Relaxed point defects in InScSi2Se6 (R3)

Each is one defect in a periodic cell, named by the atoms that it adds and removes. Nearby atoms may have rearranged, and its site needn't be the most stable one. Unless it was free, the lattice is the bulk crystal's, which may come from another functional.

Sc in place of one Se atom (In5Sc6Se29Si10, charge -2, atomic moments summing to 0.6 μB), loosely relaxed in r2SCAN+rVV10:
50
Lattice="0 -7.5063 -6.7493 9.751 -5.6297 0 -3.2503 -9.3829 6.7493" pbc="T T T"
In 2.924 -9.275 -6.652
Si 0.004 -7.53 -5.804
Se 8.575 -11.274 -5.177
Se 5.36 -9.445 -5.153
Se 5.412 -13.042 -5.114
Se 8.643 -14.97 -4.934
Se 2.105 -7.321 -4.891
Se 2.087 -11.342 -4.773
Se 7.47 -13.065 -1.986
Se 1.184 -9.375 -1.83
Se 4.24 -7.468 -1.832
Se 0.99 -5.232 -1.81
Se 7.6 -16.797 -1.681
Se 4.551 -14.951 -1.722
Se 4.309 -11.142 -1.74
Se 7.679 -9.304 -1.701
Se 1.045 -13.136 -1.648
Si 3.326 -16.814 -1.2
Si 6.521 -11.23 -1.166
Si 3.185 -5.532 -1.214
Si 0.041 -11.159 -1.054
In 6.496 -18.831 -0.114
Sc 3.217 -9.3 -0.08
Sc 0.029 -15.089 -0.032
In 3.313 -13.139 -0.036
In 6.481 -7.455 -0.039
Sc 6.741 -14.893 0.092
Sc -0.008 -3.701 0.237
In -0.33 -7.797 0.318
Si 3.264 -16.926 1.059
Si 6.508 -11.185 1.114
Si 3.191 -5.579 1.07
Si 0.038 -11.265 1.234
Se 5.479 -16.886 1.674
Se 2.171 -15.039 1.724
Se -0.981 -13.257 1.735
Se 2.262 -11.194 1.724
Se 5.326 -9.32 1.716
Se 2.187 -7.527 1.685
Se 5.49 -13.129 1.765
Se -1.11 -5.473 1.883
Se -1.299 -9.904 2.48
Sc -1.59 -11.956 4.262
Se 1.097 -13.096 4.804
Se 4.345 -11.246 4.879
Se 1.158 -9.22 4.915
Se 4.348 -14.992 5.008
Se -2.076 -7.609 5.051
Si 6.686 -15.44 5.42
Sc 3.231 -13.113 6.574

In in place of one Si atom (In6Sc5Se30Si9, charge +1), relaxed in r2SCAN+rVV10:
50
Lattice="0 -7.5063 -6.7493 9.751 -5.6297 0 -3.2503 -9.3829 6.7493" pbc="T T T"
Sc 6.49 -11.179 -6.67
In 3.35 -9.406 -6.704
Se 5.439 -13.085 -4.986
Se 2.106 -11.245 -4.994
Se 2.51 -7.509 -4.956
Se 8.547 -15.311 -4.939
Se 8.471 -10.98 -4.893
Se 5.481 -9.367 -4.933
In 0.013 -7.489 -4.817
Se 7.528 -16.895 -1.761
Se 4.383 -15.003 -1.794
Se 1.065 -13.199 -1.784
Se 7.584 -13.148 -1.799
Se 4.299 -11.21 -1.784
Se 1.107 -9.395 -1.787
Se 7.612 -9.34 -1.715
Se 4.355 -7.532 -1.73
Se 1.057 -5.6 -1.741
Si -0.019 -11.295 -1.16
Si 3.256 -16.871 -1.121
Si 6.495 -11.245 -1.148
Si 3.261 -5.625 -1.125
Sc 6.512 -14.988 -0.06
In 3.272 -13.117 -0.048
Sc 3.232 -9.392 -0.026
In 0.002 -7.553 0.009
In 6.452 -18.659 0.1
Sc 0.097 -15.02 0.067
In 6.409 -7.613 0.144
Sc -0.057 -3.828 0.063
Si -0.008 -11.273 1.111
Si 6.491 -11.294 1.125
Si 3.24 -5.629 1.143
Si 3.275 -16.825 1.152
Se 5.442 -13.209 1.723
Se 2.182 -11.224 1.721
Se -1.152 -9.403 1.747
Se 2.197 -7.569 1.748
Se 5.463 -16.729 1.781
Se 2.191 -14.922 1.792
Se -1.076 -13.195 1.752
Se 5.273 -9.479 1.807
Se -1.067 -5.688 1.77
Se 1.144 -13.119 4.998
Se 4.334 -11.288 5.034
Se 1.056 -9.361 5.014
Se 4.323 -14.972 5.146
Se -2.184 -11.312 5.082
Se -2.113 -7.517 5.111
Si 6.512 -15.024 5.295

In in place of one Si atom (In6Sc5Se30Si9, charge -1), loosely relaxed in r2SCAN+rVV10:
50
Lattice="0 -7.5063 -6.7493 9.751 -5.6297 0 -3.2503 -9.3829 6.7493" pbc="T T T"
Sc 6.526 -11.229 -6.7
In 0.003 -7.484 -5.239
Se 5.433 -13.071 -4.955
Se 5.433 -9.38 -5.01
Se 8.539 -15.326 -4.867
Se 2.092 -11.258 -4.943
Se 8.448 -10.973 -4.858
Se 2.519 -7.464 -4.905
Se 4.404 -15.015 -1.799
Se 1.078 -13.186 -1.762
Se 7.575 -13.169 -1.781
Se 4.311 -11.213 -1.757
Se 1.134 -9.397 -1.755
Se 7.548 -16.902 -1.728
Se 7.62 -9.364 -1.727
Se 4.347 -7.525 -1.694
Se 1.05 -5.602 -1.705
Si 3.249 -16.883 -1.153
Si 0 -11.288 -1.131
Si 6.51 -11.255 -1.132
Si 3.25 -5.616 -1.09
In -0.027 -18.726 0.014
Sc 0.004 -15.038 0.027
Sc 6.512 -15.016 -0.043
In 3.279 -13.142 -0.034
Sc 3.266 -9.381 0.002
In 0.007 -7.546 0
In 6.471 -18.798 0.053
In 6.524 -7.508 0.092
Sc -0.029 -3.742 0.066
Si 3.258 -16.85 1.115
Si 0.007 -11.283 1.136
Si 6.509 -11.286 1.137
Si 3.241 -5.617 1.175
Se 5.451 -16.774 1.732
Se 2.176 -14.939 1.738
Se 5.457 -13.208 1.727
Se 2.201 -11.218 1.739
Se -1.143 -9.409 1.75
Se -1.043 -5.685 1.746
Se -1.05 -13.195 1.773
Se 5.316 -9.452 1.788
Se 2.208 -7.571 1.759
Se 1.116 -13.109 5.039
Se -2.205 -11.296 5.045
Se 4.311 -11.296 4.986
Se 1.059 -9.323 4.971
Se -2.133 -7.512 5.039
Se 4.286 -14.98 5.068
Si 6.482 -15.015 5.761

In in place of one Si atom (In6Sc5Se30Si9, charge -3), loosely relaxed in r2SCAN+rVV10:
50
Lattice="0 -7.5063 -6.7493 9.751 -5.6297 0 -3.2503 -9.3829 6.7493" pbc="T T T"
Si -0.027 -7.502 -5.646
Se 2.144 -11.289 -5.163
Se 5.317 -13.053 -5.146
Se 8.664 -15.04 -4.999
Se 8.601 -11.259 -5.02
Se 5.456 -9.413 -4.962
Se 2.188 -7.466 -5.049
In 3.193 -5.593 -2.439
Se 1.064 -13.167 -1.782
Se 1.145 -9.356 -1.772
Se 7.612 -16.763 -1.738
Se 4.442 -15.056 -1.747
Se 7.461 -13.193 -1.683
Se 4.266 -11.32 -1.698
Se 7.546 -9.351 -1.667
Se 4.466 -7.822 -1.702
Se 0.613 -5.646 -1.699
Si 3.291 -16.904 -1.1
Si 6.454 -11.252 -1.05
Si 0.044 -11.234 -1.139
Sc 0.001 -15.018 -0.081
In 6.553 -18.752 -0.005
Sc 6.517 -15.016 0.04
In 3.297 -13.184 0.024
Sc 3.262 -9.337 -0.021
Sc -0.016 -3.804 -0.01
In 0.006 -7.507 0.076
In 6.431 -7.484 0.095
Si 3.226 -5.602 0.458
Si 0.056 -11.276 1.134
Si 3.271 -16.901 1.171
Si 6.482 -11.246 1.22
Se 2.236 -7.464 1.601
Se 2.238 -11.228 1.732
Se 5.45 -16.812 1.812
Se 2.087 -15.018 1.756
Se -1.006 -13.216 1.762
Se 5.48 -13.216 1.814
Se -1.105 -9.418 1.79
Se 5.324 -9.411 1.877
Se -1.091 -5.579 1.857
Se -2.078 -7.579 4.928
Se 4.3 -14.98 4.987
Se 1.37 -12.78 4.957
Se -2.208 -11.331 4.957
Se 4.407 -11.287 5.049
Se 1.12 -9.248 4.97
Si 6.491 -15.043 5.584
Sc 3.219 -13.131 6.716
In 0.01 -11.305 6.705

In in place of one Se atom (In6Sc5Se29Si10, charge +1), loosely relaxed in r2SCAN+rVV10:
50
Lattice="0 -7.5063 -6.7493 9.751 -5.6297 0 -3.2503 -9.3829 6.7493" pbc="T T T"
Sc 6.529 -11.262 -6.699
In 3.276 -9.355 -6.654
Si 0.004 -7.501 -5.634
Se 8.732 -15.077 -5.021
Se 5.471 -13.165 -5.017
Se 2.127 -11.292 -4.988
Se 8.632 -11.271 -4.987
Se 5.475 -9.508 -4.961
Se 2.215 -7.437 -4.989
Se 7.559 -16.84 -1.866
Se 4.369 -11.115 -1.915
Se 1.064 -13.209 -1.797
Se 7.576 -13.202 -1.807
Se 1.163 -9.405 -1.829
Se 7.681 -9.376 -1.794
Se 4.334 -7.509 -1.836
Se 1.048 -5.598 -1.787
Se 4.358 -15.046 -1.668
Si -0.013 -11.264 -1.214
Si 6.55 -11.266 -1.194
Si 3.227 -5.638 -1.137
Si 3.209 -16.828 -0.76
In 3.366 -12.943 -0.289
In 6.436 -18.755 -0.105
Sc -0.194 -14.962 -0.132
Sc 3.257 -9.376 -0.076
In 0.01 -7.526 -0.061
Sc 6.551 -15.068 -0.015
In 6.543 -7.54 -0.02
Sc 0.027 -3.757 -0.022
Si -0.003 -11.274 1.057
Si 6.482 -11.278 1.077
Si 3.277 -5.658 1.128
Si 3.334 -16.825 1.559
Se 2.217 -11.3 1.647
Se 5.626 -16.957 1.729
Se -1.097 -13.179 1.681
Se 5.369 -13.21 1.661
Se -1.075 -9.378 1.739
Se 5.342 -9.404 1.706
Se 2.201 -7.589 1.7
Se -1.069 -5.622 1.696
In 1.658 -14.814 2.48
Se 1.165 -13.181 4.932
Se -2.198 -7.487 4.869
Se 4.316 -14.979 5.002
Se -2.105 -11.304 4.995
Se 4.19 -11.201 5.094
Se 1.07 -9.328 5.148
Si 6.527 -15.04 5.588

In in place of one Se atom (In6Sc5Se29Si10, charge +3), relaxed in r2SCAN+rVV10:
50
Lattice="0 -7.5063 -6.7493 9.751 -5.6297 0 -3.2503 -9.3829 6.7493" pbc="T T T"
In 3.17 -9.254 -6.602
Si 0.01 -7.47 -5.667
Se 8.784 -15.049 -5.003
Se 5.45 -13.113 -5.035
Se 2.138 -11.264 -5.038
Se 8.616 -11.232 -5.039
Se 2.209 -7.345 -5.002
Se 5.413 -9.447 -4.942
Se 4.346 -11.095 -1.914
Se 7.521 -16.873 -1.793
Se 1.063 -13.198 -1.835
Se 7.552 -13.177 -1.807
Se 1.127 -9.39 -1.82
Se 4.319 -7.544 -1.826
Se 1.015 -5.594 -1.82
Se 4.352 -14.991 -1.736
Se 7.622 -9.328 -1.749
Si -0.015 -11.265 -1.205
Si 6.516 -11.25 -1.174
Si 3.198 -5.641 -1.207
Si 3.165 -16.771 -0.98
Sc -0.266 -14.956 -0.288
In 3.347 -12.918 -0.304
Sc 3.227 -20.592 0.023
In 6.473 -18.733 -0.023
Sc 6.538 -15.017 -0.016
Sc 3.213 -9.414 -0.041
In -0.022 -7.52 -0.048
Sc 0.004 -3.776 -0.044
In 6.519 -7.622 0.169
Si 0.005 -11.29 1.065
Si 6.469 -11.267 1.103
Si 3.268 -5.642 1.065
Si 3.305 -16.908 1.316
Se -1 -13.252 1.67
Se 5.345 -13.207 1.656
Se 2.219 -11.336 1.666
Se -1.107 -9.408 1.738
Se 2.191 -7.564 1.679
Se -1.078 -5.604 1.708
Se 5.52 -16.864 1.803
Se 5.295 -9.428 1.785
In 2.476 -15.176 3.192
Se 1.216 -13.276 4.721
Se -2.254 -7.46 4.781
Se -2.083 -11.331 4.949
Se 4.332 -15.01 5.146
Se 4.21 -11.189 5.094
Se 1.013 -9.381 5.052
Si 6.611 -15.049 5.543

In in place of one Se atom (In6Sc5Se29Si10, charge -1), relaxed in r2SCAN+rVV10:
50
Lattice="0 -7.5063 -6.7493 9.751 -5.6297 0 -3.2503 -9.3829 6.7493" pbc="T T T"
Sc 6.548 -11.26 -6.687
Si 0.081 -7.468 -5.65
Se 2.304 -7.38 -5.076
Se 8.79 -15.042 -5.027
Se 5.467 -13.125 -4.981
Se 8.682 -11.262 -4.996
Se 2.122 -11.247 -5.016
Se 5.52 -9.494 -4.954
Se 0.966 -13.057 -2.085
Se 7.556 -16.745 -1.834
Se 4.451 -15.119 -1.802
Se 7.565 -13.162 -1.758
Se 1.163 -9.303 -1.772
Se 1.071 -5.592 -1.761
Se 4.226 -11.327 -1.673
Se 7.597 -9.408 -1.738
Se 4.335 -7.573 -1.715
Si -0.001 -11.205 -1.236
Si 6.437 -11.296 -1.105
Si 3.256 -5.655 -1.114
Si 3.296 -16.846 -0.872
Sc 0.067 -14.817 -0.233
In 6.514 -18.722 -0.139
Sc 6.468 -15.004 -0.015
In 3.055 -13.389 0.013
Sc 3.228 -9.46 0.039
In 6.526 -7.55 0.049
In -0.008 -7.513 0.013
Sc 0.015 -3.748 -0.044
In 0.086 -18.737 0.052
Si 0.02 -11.215 1.046
Si 6.464 -11.314 1.16
Si 3.269 -5.63 1.151
Si 3.344 -16.817 1.456
Se -1.036 -13.171 1.621
Se 5.619 -16.954 1.717
Se -1.143 -9.368 1.724
Se -1.064 -5.577 1.716
Se 5.423 -13.233 1.797
Se 2.142 -11.133 1.811
Se 5.357 -9.41 1.787
Se 2.207 -7.549 1.754
In 1.717 -14.852 2.45
Se -2.113 -7.487 4.885
Se 4.335 -14.995 5.04
Se 1.175 -13.181 4.964
Se -2.118 -11.302 4.975
Se 4.243 -11.281 5.073
Se 1.139 -9.318 5.085
Si 6.563 -15.014 5.579

In in place of one Se atom (In6Sc5Se29Si10, charge -3), loosely relaxed in r2SCAN+rVV10:
50
Lattice="0 -7.5063 -6.7493 9.751 -5.6297 0 -3.2503 -9.3829 6.7493" pbc="T T T"
Si 0.065 -7.512 -5.62
Se 2.287 -7.409 -5.075
Se 8.685 -15.056 -5.022
Se 5.408 -13.066 -5.018
Se 8.608 -11.295 -5.038
Se 2.001 -11.325 -4.934
Se 5.737 -9.441 -4.763
Se 0.933 -13.069 -2.009
Se 7.531 -16.752 -1.791
Se 4.477 -15.048 -1.756
Se 7.587 -13.139 -1.762
Se 1.137 -9.316 -1.777
Se 1.058 -5.588 -1.782
Se 4.226 -11.331 -1.679
Se 7.618 -9.407 -1.705
Se 4.31 -7.618 -1.747
Si -0.027 -11.214 -1.214
Si 3.276 -5.646 -1.219
Si 6.436 -11.28 -1.109
Si 3.308 -16.778 -0.832
In 6.503 -18.787 -0.078
Sc 0.063 -14.89 -0.121
Sc 3.142 -20.555 0.003
In 0.253 -18.869 -0.007
Sc 6.484 -14.957 -0.005
Sc 3.233 -9.457 0.001
In 0.018 -7.485 0.01
In 6.513 -7.497 0.007
Sc 0.021 -3.745 0.007
In 3.018 -13.375 0.103
Si 0.002 -11.197 1.066
Si 3.232 -5.554 1.068
Si 6.461 -11.3 1.156
Si 3.427 -16.819 1.5
Se 5.711 -16.894 1.708
Se -1.02 -13.151 1.663
Se -1.11 -9.317 1.737
Se 2.244 -7.521 1.677
Se -1.085 -5.584 1.749
Se 5.418 -13.208 1.803
Se 2.138 -11.078 1.798
Se 5.338 -9.401 1.766
In 1.689 -15.054 2.326
Se 1.307 -13.418 4.554
Se -2.183 -11.348 4.994
Se -2.118 -7.536 4.951
Se 4.331 -14.937 5.066
Se 4.24 -11.215 5.092
Se 1.205 -9.183 5.061
Si 6.542 -15.066 5.622

In in place of one Se atom (In6Sc5Se29Si10, charge +2, atomic moments summing to 0.6 μB), relaxed in r2SCAN+rVV10:
50
Lattice="0 -7.5063 -6.7493 9.751 -5.6297 0 -3.2503 -9.3829 6.7493" pbc="T T T"
Sc 6.479 -11.222 -6.698
In 3.213 -9.37 -6.668
Si -0.002 -7.485 -5.672
Se 8.728 -15.047 -5.023
Se 5.444 -13.133 -5.012
Se 2.092 -11.283 -4.98
Se 8.631 -11.249 -5.008
Se 2.207 -7.427 -5.04
Se 5.433 -9.479 -4.92
Se 4.361 -11.098 -1.912
Se 7.551 -16.884 -1.8
Se 1.069 -13.216 -1.816
Se 7.567 -13.189 -1.802
Se 1.137 -9.395 -1.819
Se 7.644 -9.343 -1.775
Se 4.324 -7.465 -1.845
Se 1.019 -5.591 -1.787
Se 4.373 -15.026 -1.721
Si 0.003 -11.276 -1.197
Si 6.537 -11.251 -1.185
Si 3.193 -5.608 -1.133
Si 3.2 -16.823 -0.942
In 3.36 -12.935 -0.308
Sc -0.233 -15.001 -0.246
Sc 3.239 -9.367 -0.07
In 6.478 -18.765 -0.022
Sc 6.553 -15.048 -0.021
In -0.011 -7.525 -0.038
Sc -0.003 -3.759 -0.028
In 6.5 -7.568 0.06
Si 0.033 -11.308 1.073
Si 6.475 -11.266 1.088
Si 3.245 -5.646 1.133
Si 3.328 -16.936 1.352
Se 5.366 -13.212 1.645
Se 2.251 -11.306 1.649
Se -0.95 -13.276 1.694
Se -1.092 -9.43 1.741
Se 5.316 -9.407 1.742
Se 2.184 -7.587 1.707
Se -1.082 -5.618 1.71
Se 5.565 -16.906 1.777
In 2.283 -14.864 2.867
Se -2.237 -7.476 4.817
Se -2.152 -11.314 4.949
Se 4.265 -14.977 5.047
Se 1.113 -13.116 4.975
Se 4.235 -11.222 5.073
Se 1.049 -9.361 5.066
Si 6.523 -15.04 5.54

In in place of one Se atom (In6Sc5Se29Si10, charge -2, atomic moments summing to 0.6 μB), relaxed in r2SCAN+rVV10:
50
Lattice="0 -7.5063 -6.7493 9.751 -5.6297 0 -3.2503 -9.3829 6.7493" pbc="T T T"
Sc 6.517 -11.235 -6.708
Si 0.077 -7.499 -5.629
Se 2.304 -7.381 -5.069
Se 8.735 -15.057 -5.029
Se 5.439 -13.102 -5
Se 2.079 -11.265 -4.996
Se 8.662 -11.28 -5.006
Se 5.587 -9.478 -4.904
Se 0.957 -13.063 -2.051
Se 7.547 -16.754 -1.817
Se 4.461 -15.092 -1.789
Se 7.575 -13.16 -1.762
Se 1.149 -9.308 -1.773
Se 1.065 -5.597 -1.769
Se 4.224 -11.33 -1.677
Se 7.601 -9.415 -1.74
Se 4.323 -7.583 -1.735
Si -0.009 -11.215 -1.227
Si 3.261 -5.646 -1.15
Si 6.437 -11.295 -1.114
Si 3.301 -16.827 -0.875
In 6.526 -18.752 -0.112
Sc 0.099 -14.862 -0.15
In 0.137 -18.765 0.027
Sc 6.469 -14.99 -0.015
Sc 3.23 -9.458 0.019
In -0.001 -7.506 0.015
In 6.52 -7.527 0.021
Sc 0.011 -3.746 -0.03
In 3.042 -13.378 0.065
Si 0.013 -11.208 1.055
Si 3.248 -5.603 1.121
Si 6.462 -11.308 1.152
Si 3.353 -16.815 1.452
Se -1.026 -13.158 1.65
Se 5.636 -16.933 1.704
Se -1.135 -9.35 1.728
Se 2.218 -7.539 1.729
Se -1.075 -5.579 1.728
Se 5.425 -13.224 1.795
Se 2.141 -11.097 1.807
Se 5.35 -9.405 1.771
In 1.721 -14.918 2.419
Se 1.21 -13.233 4.839
Se -2.095 -7.515 4.934
Se 4.339 -14.969 5.044
Se -2.152 -11.319 4.982
Se 4.254 -11.261 5.073
Se 1.164 -9.277 5.062
Si 6.553 -15.034 5.606

Si in place of one In atom (In4Sc5Se30Si11, charge +1), relaxed in r2SCAN+rVV10:
50
Lattice="0 -7.5063 -6.7493 9.751 -5.6297 0 -3.2503 -9.3829 6.7493" pbc="T T T"
Si -0.003 -7.505 -5.613
Se 8.685 -15.073 -4.994
Se 5.397 -13.143 -4.986
Se 8.582 -11.272 -4.984
Se 2.101 -11.235 -4.976
Se 5.449 -9.429 -5.004
Se 2.192 -7.438 -5
Se 7.538 -16.865 -1.773
Se 4.376 -14.999 -1.786
Se 1.081 -13.104 -1.78
Se 4.353 -11.263 -1.767
Se 7.647 -9.369 -1.774
Se 4.321 -7.561 -1.759
Se 7.771 -13.173 -1.637
Se 1.037 -9.211 -1.636
Se 0.954 -5.771 -1.62
Si 3.251 -16.894 -1.144
Si 6.555 -11.258 -1.136
Si -0.027 -11.217 -1.138
Si 3.222 -5.673 -1.121
In 6.479 -18.797 -0.008
In 0.012 -18.74 0.01
Sc -0.002 -14.977 -0.018
Sc 6.475 -15.039 -0.029
In 3.25 -13.154 0.005
Sc 3.302 -9.412 -0.014
Si 0.009 -7.507 -0.007
In 6.506 -7.508 -0.009
Sc 6.47 -3.766 -0.014
Sc 0.009 -3.714 -0.014
Si 3.259 -16.882 1.128
Si 6.523 -11.307 1.125
Si 0.028 -11.214 1.124
Si 3.199 -5.623 1.14
Se -1.034 -9.209 1.619
Se 2.002 -7.554 1.616
Se -0.955 -5.766 1.606
Se 5.468 -16.861 1.74
Se 5.445 -13.209 1.746
Se 2.219 -11.214 1.744
Se 2.109 -15.007 1.757
Se -1.064 -13.122 1.752
Se 5.417 -9.408 1.774
Se 4.298 -14.981 4.998
Se 1.064 -13.159 4.978
Se -2.16 -11.299 4.978
Se 4.297 -11.315 4.981
Se 1.05 -9.321 4.991
Se -2.121 -7.502 4.98
Si 6.498 -15.019 5.615

Si in place of one In atom (In4Sc5Se30Si11, charge -1), relaxed in r2SCAN+rVV10:
50
Lattice="0 -7.5063 -6.7493 9.751 -5.6297 0 -3.2503 -9.3829 6.7493" pbc="T T T"
Si -0.004 -7.499 -5.61
Se 8.703 -15.057 -4.985
Se 5.463 -13.103 -4.98
Se 2.131 -11.256 -4.98
Se 8.611 -11.247 -4.987
Se 5.446 -9.429 -5.005
Se 2.196 -7.46 -5.01
Se 7.557 -16.871 -1.76
Se 4.381 -15.013 -1.786
Se 1.068 -13.188 -1.78
Se 4.301 -11.214 -1.769
Se 7.625 -9.379 -1.756
Se 4.32 -7.526 -1.756
Se 7.574 -13.183 -1.742
Se 1.122 -9.368 -1.747
Se 1.036 -5.606 -1.698
Si 0.011 -11.252 -1.15
Si 3.25 -16.888 -1.143
Si 6.496 -11.275 -1.138
Si 3.234 -5.623 -1.12
In 6.514 -18.77 0.001
Sc 0.01 -15.001 -0.026
Sc 6.527 -15.003 -0.022
In 3.264 -13.128 -0.032
Sc 3.219 -9.365 -0.024
Si -0.005 -7.495 -0.012
In 6.498 -7.534 0.027
Sc 0.004 -3.772 0.001
Sc 6.487 -3.762 -0.004
In 3.241 -1.889 0.005
Si 3.264 -16.891 1.125
Si -0.011 -11.248 1.111
Si 6.503 -11.25 1.123
Si 3.254 -5.643 1.142
Se 5.455 -16.849 1.748
Se 2.124 -15.01 1.741
Se -1.045 -13.196 1.737
Se 5.439 -13.182 1.739
Se 2.189 -11.229 1.724
Se -1.148 -9.375 1.71
Se 2.163 -7.548 1.7
Se -1.047 -5.59 1.701
Se 5.347 -9.382 1.766
Se 4.304 -14.985 5.016
Se 1.132 -13.123 4.991
Se -2.181 -11.3 4.987
Se 4.322 -11.302 4.999
Se 1.048 -9.36 4.995
Se -2.119 -7.509 4.979
Si 6.506 -15.02 5.621

Si in place of one Se atom (In5Sc5Se29Si11, charge +2), relaxed in r2SCAN+rVV10:
50
Lattice="0 -7.5063 -6.7493 9.751 -5.6297 0 -3.2503 -9.3829 6.7493" pbc="T T T"
In 3.506 -9.435 -6.493
Si 0.032 -7.64 -6.066
Se 8.725 -11.425 -5.179
Se 2.153 -7.53 -5.218
Se 8.67 -15.028 -5.115
Se 5.422 -13.074 -4.97
Se 2.072 -11.23 -4.94
Se 5.583 -9.477 -4.824
Se 1.045 -5.4 -1.789
Se 7.595 -13.173 -1.683
Se 1.093 -13.11 -1.735
Se 4.325 -11.205 -1.693
Se 1.15 -9.368 -1.677
Se 7.662 -9.357 -1.698
Se 4.238 -7.503 -1.741
Se 7.57 -16.793 -1.634
Se 4.442 -14.986 -1.637
Si 6.516 -11.244 -1.064
Si 3.231 -5.559 -1.095
Si 3.332 -16.878 -1.008
Si 0.003 -11.234 -1.005
In 0.132 -7.329 -0.189
Sc 0.039 -15.04 -0.131
Sc 3.276 -20.636 -0.007
In 6.594 -18.862 -0.04
In 6.427 -7.474 -0.007
Sc 6.564 -14.953 0.122
In 3.249 -13.143 0.054
Sc 3.279 -9.388 0.074
Sc -0.105 -3.898 0.19
Si 6.489 -11.252 1.211
Si 3.223 -5.606 1.18
Si 3.215 -16.861 1.279
Si 0.051 -11.392 1.268
Se -0.998 -13.352 1.745
Se 5.504 -16.856 1.784
Se 2.041 -15.013 1.82
Se 5.436 -13.176 1.83
Se 2.249 -11.256 1.834
Se 5.38 -9.352 1.834
Se 2.123 -7.539 1.758
Se -1.041 -5.721 1.828
Se -1.213 -9.676 2.214
Si -2.561 -11.111 3.669
Se 4.095 -14.899 4.929
Se -2.085 -7.415 4.88
Se 1.041 -13.001 5.046
Se 1.157 -9.404 5.047
Si 6.388 -14.96 5.104
Se 4.376 -11.262 5.062

Si in place of one Se atom (In5Sc5Se29Si11, charge +4), relaxed in r2SCAN+rVV10:
50
Lattice="0 -7.5063 -6.7493 9.751 -5.6297 0 -3.2503 -9.3829 6.7493" pbc="T T T"
In 3.535 -9.569 -6.363
Si 0.122 -7.733 -6.015
Se 8.867 -11.41 -5.252
Se 2.226 -7.523 -5.17
Se 8.686 -15.026 -5.044
Se 5.465 -13.109 -4.953
Se 2.081 -11.274 -4.851
Se 5.669 -9.495 -4.801
Se 7.629 -13.128 -1.784
Se 4.346 -14.994 -1.749
Se 4.32 -11.199 -1.706
Se 7.708 -9.34 -1.683
Se 4.247 -7.538 -1.736
Se 1.074 -5.388 -1.729
Se 7.557 -16.902 -1.587
Se 1.036 -13.154 -1.635
Se 1.092 -9.455 -1.598
Si 3.306 -16.908 -1.068
Si 6.528 -11.232 -1.095
Si 3.261 -5.61 -1.037
Si -0.039 -11.308 -0.856
In 6.44 -18.966 -0.292
Sc 0.123 -15.27 -0.25
In 0.13 -7.329 -0.188
Sc 6.472 -14.858 -0.093
In 3.246 -13.105 0.023
In 6.427 -7.531 0.002
Sc 6.569 -3.828 0.007
Sc 3.281 -9.389 0.09
Sc -0.115 -3.922 0.276
Si 3.119 -16.837 1.23
Si 6.493 -11.256 1.184
Si 3.246 -5.64 1.235
Si 0.065 -11.188 1.437
Se 5.46 -16.842 1.583
Se 1.983 -14.972 1.789
Se 5.411 -13.196 1.78
Se 5.392 -9.372 1.846
Se 2.122 -7.555 1.788
Se 2.271 -11.232 1.894
Se -1.061 -5.727 1.86
Se -1.179 -9.264 1.964
Se -1.28 -12.64 2.632
Si -2.553 -10.763 3.129
Se -2.026 -7.561 4.823
Se 4.201 -14.978 4.883
Se 4.272 -11.331 4.955
Se 1.124 -9.552 4.97
Si 6.454 -15.107 5.134
Se 1.135 -13.084 5.143

Si in place of one Se atom (In5Sc5Se29Si11, charge -2), relaxed in r2SCAN+rVV10:
50
Lattice="0 -7.5063 -6.7493 9.751 -5.6297 0 -3.2503 -9.3829 6.7493" pbc="T T T"
Si 0.037 -7.504 -5.618
Se 8.71 -15.076 -5.031
Se 5.457 -13.103 -5.02
Se 2.117 -11.25 -5.021
Se 8.617 -11.274 -4.989
Se 5.483 -9.459 -5.033
Se 2.246 -7.422 -5.029
Se 1.05 -13.121 -1.877
Se 7.554 -16.809 -1.794
Se 4.402 -15.051 -1.802
Se 7.571 -13.174 -1.765
Se 7.612 -9.408 -1.768
Se 1.138 -9.348 -1.775
Se 4.324 -7.564 -1.758
Se 1.061 -5.597 -1.768
Se 4.259 -11.341 -1.663
Si -0.001 -11.253 -1.183
Si 3.266 -5.631 -1.163
Si 3.251 -16.881 -1.065
Si 6.468 -11.289 -1.121
In 0.067 -18.727 0
In 6.498 -18.743 -0.026
Sc 0.118 -14.959 -0.03
Sc 6.448 -15.021 -0.029
Sc 3.251 -9.437 -0.018
In -0.003 -7.523 0.003
In 6.512 -7.523 -0.011
Sc 0.02 -3.739 -0.044
In 3.113 -13.391 0.232
Si 6.517 -11.284 1.143
Si 0 -11.226 1.089
Si 3.263 -5.616 1.106
Si 3.137 -16.75 1.213
Se 5.447 -16.866 1.668
Se -1.061 -13.153 1.694
Se -1.16 -9.366 1.723
Se 2.217 -7.545 1.717
Se -1.024 -5.57 1.726
Se 5.499 -13.196 1.799
Se 2.159 -11.113 1.768
Se 5.371 -9.395 1.75
Si 1.935 -14.976 1.998
Se 4.326 -14.987 5.011
Se 1.146 -13.139 4.954
Se -2.17 -11.29 4.979
Se 4.307 -11.299 5
Se 1.071 -9.351 4.96
Se -2.114 -7.49 4.986
Si 6.523 -14.998 5.616
Sc 3.273 -13.127 6.73
